Relaxed surfaces of RbO4Ba4 (P4/nmm)

Miller indices refer to the conventional cell with roughly a = 3.9 Å, c = 30.5 Å. A slab's termination, or an adsorbate's site, needn't be the most stable one. Unless it was free, the lattice is the bulk crystal's, which may come from another functional.

A (001) slab (16 Ba, 16 O and 4 Rb atoms), relaxed in r2SCAN with the first 30 atoms held:
36
Lattice="5.5544 0 0 0 5.5544 0 0 0 46.8945" pbc="T T F"
O 1.389 0 14.298
O 4.166 2.777 14.298
Ba 4.166 0 14.372
Ba 1.389 2.777 14.372
Ba 1.389 0 17.154
O 4.166 0 17.196
O 1.389 2.777 17.196
Ba 4.166 2.777 17.154
O 1.389 0 19.89
Ba 4.166 0 19.919
Ba 1.389 2.777 19.919
O 4.166 2.777 19.89
Ba 1.389 0 22.69
O 4.166 0 22.718
O 1.389 2.777 22.718
Ba 4.166 2.777 22.69
O 1.389 0 25.413
O 4.166 2.777 25.413
Ba 4.166 0 25.454
Ba 1.389 2.777 25.454
Ba 1.389 0 28.236
Ba 4.166 2.777 28.236
O 4.166 0 28.311
O 1.389 2.777 28.311
O 1.389 0 30.845
O 4.166 2.777 30.845
Ba 4.166 0 30.962
Ba 1.389 2.777 30.962
Rb 1.389 0 34.658
Rb 4.166 2.777 34.658
Rb 4.166 0 8.391
Ba 1.389 0 11.638
O 4.166 0 11.634
Ba 4.166 2.777 11.638
O 1.389 2.777 11.853
Rb 1.389 2.777 38.916
